Relaxed point defects in NaRhS2 (P-3m1)

Each is one defect in a periodic cell, named by the atoms that it adds and removes. Nearby atoms may have rearranged, and its site needn't be the most stable one. Unless it was free, the lattice is the bulk crystal's, which may come from another functional.

One interstitial H atom (HNa12Rh12S24, charge +1), loosely relaxed in r2SCAN:
49
Lattice="7.2002 0 -6.336 -3.6001 6.2355 -6.336 3.6001 6.2355 6.336" pbc="T T T"
Rh 5.401 3.11 -9.478
Rh 0.004 6.239 -9.491
Rh 5.41 9.345 -9.48
Rh 3.617 6.185 -9.427
S 3.597 4.159 -8.329
S 1.803 7.278 -8.283
S 5.411 7.257 -8.272
Na 5.334 3.174 -6.377
Na 1.757 3.127 -6.296
Na 0.024 6.239 -6.319
Na 7.212 6.224 -6.313
Na 3.585 6.266 -6.287
Na 5.392 9.33 -6.308
Na 1.816 9.357 -6.306
H 6.908 0.997 -4.573
S 7.163 2.353 -4.476
S 3.605 2.096 -4.351
S -1.794 5.194 -4.351
S 0.007 8.31 -4.351
S 5.407 11.432 -4.358
S 1.81 5.199 -4.341
S 5.393 5.219 -4.339
S 3.609 8.318 -4.333
S 7.204 8.307 -4.346
Rh 1.807 9.35 -3.15
Rh 1.798 3.119 -3.146
Rh 5.387 3.154 -3.144
Rh 0.007 6.232 -3.149
Rh 3.602 6.243 -3.138
Rh 7.204 6.237 -3.143
Rh 5.406 9.349 -3.139
S 1.808 1.031 -1.953
S -0.013 10.355 -1.979
S 0 4.158 -1.948
S 3.604 4.157 -1.949
S 7.204 4.169 -1.926
S 1.797 7.27 -1.946
S 5.404 7.281 -1.941
S 9.002 7.27 -1.944
S 3.597 10.398 -1.947
Na 0.036 12.333 -0.11
Na 1.871 3.142 -0.039
Na 3.615 6.238 0.025
Na 7.194 6.247 0.027
Na 1.802 9.318 0.017
S 1.809 5.193 1.995
S 5.41 5.197 1.988
S 3.603 8.31 2.002
Rh 3.607 6.228 3.186

One interstitial H atom (HNa12Rh12S24, atomic moments summing to 0.8 μB), loosely relaxed in r2SCAN:
49
Lattice="7.2002 0 -6.336 -3.6001 6.2355 -6.336 3.6001 6.2355 6.336" pbc="T T T"
H 3.59 7.318 -10.689
Rh 0.008 6.239 -9.484
Rh 3.595 6.116 -9.416
S 1.827 7.29 -8.32
S 5.368 7.288 -8.326
S 3.576 4.007 -8.218
Na 5.334 3.153 -6.375
Na 0.014 6.237 -6.326
Na 3.571 6.23 -6.335
Na 7.173 6.235 -6.338
Na 1.816 9.348 -6.324
Na 5.383 9.322 -6.32
S 7.208 2.51 -4.557
S 3.61 2.082 -4.356
S 1.792 5.193 -4.36
S 5.381 5.242 -4.356
S -0.008 8.327 -4.374
S 3.582 8.304 -4.355
S -1.814 5.155 -4.341
S 7.195 8.302 -4.35
S 5.396 11.391 -4.341
Rh 1.801 3.116 -3.152
Rh 5.401 3.162 -3.174
Rh -0.016 6.237 -3.172
Rh 1.793 9.346 -3.153
Rh 3.584 6.238 -3.149
Rh 7.197 6.247 -3.146
Rh 5.386 9.319 -3.141
Rh 8.997 9.321 -3.138
S -0.005 4.164 -1.965
S 3.608 4.151 -1.955
S 1.813 1.039 -1.933
S 7.2 4.184 -1.94
S 1.775 7.268 -1.947
S 5.381 7.253 -1.939
S 9.008 7.251 -1.931
S -0.003 10.369 -1.948
S 3.589 10.384 -1.946
Na 1.887 3.183 -0.058
Na 3.612 6.239 0.021
Na 7.203 6.234 0.036
Na 1.796 9.327 0.022
Na 5.373 9.323 0.037
Na 0.01 12.383 -0.021
S 1.821 5.242 1.986
S 5.409 5.195 1.987
S 3.609 8.305 1.99
Rh 1.801 3.159 3.164
Rh 3.612 6.236 3.197

One interstitial H atom (HNa12Rh12S24, charge -1), loosely relaxed in r2SCAN:
49
Lattice="7.2002 0 -6.336 -3.6001 6.2355 -6.336 3.6001 6.2355 6.336" pbc="T T T"
Na 3.616 6.281 -12.591
H 3.602 7.242 -10.461
Rh 0.02 6.235 -9.486
Rh 3.596 6.078 -9.442
S 1.863 7.297 -8.369
S 5.34 7.295 -8.375
S 3.565 3.897 -8.121
Na 5.343 3.135 -6.369
Na 3.576 6.196 -6.385
Na 1.816 9.329 -6.351
Na 0.024 6.244 -6.34
Na 7.161 6.206 -6.342
Na 5.39 9.318 -6.338
S 7.226 2.668 -4.654
S 3.614 2.072 -4.359
S 1.786 5.192 -4.379
S 5.366 5.268 -4.361
S -0.01 8.34 -4.388
S 3.571 8.3 -4.368
S -1.819 5.127 -4.346
S 7.187 8.299 -4.348
S 5.395 11.36 -4.336
Rh 1.803 3.115 -3.161
Rh 5.41 3.181 -3.204
Rh -0.03 6.235 -3.194
Rh 3.575 6.237 -3.153
Rh 1.789 9.35 -3.154
Rh 7.193 6.25 -3.144
Rh 5.372 9.306 -3.139
Rh 8.999 9.309 -3.137
S -0.007 4.169 -1.984
S 3.605 4.15 -1.955
S 7.199 4.184 -1.954
S 1.833 1.05 -1.923
S 5.365 7.238 -1.933
S 9.016 7.24 -1.924
S 1.751 7.272 -1.941
S 0.008 10.386 -1.919
S 3.587 10.376 -1.937
Na 1.89 3.21 -0.075
Na 3.6 6.238 0.019
Na 7.216 6.235 0.033
Na 1.788 9.331 0.024
Na 5.37 9.294 0.051
S 5.412 5.195 1.98
S 1.835 5.27 1.991
S 3.609 8.3 1.983
Rh 1.805 3.187 3.147
Rh 3.618 6.239 3.209
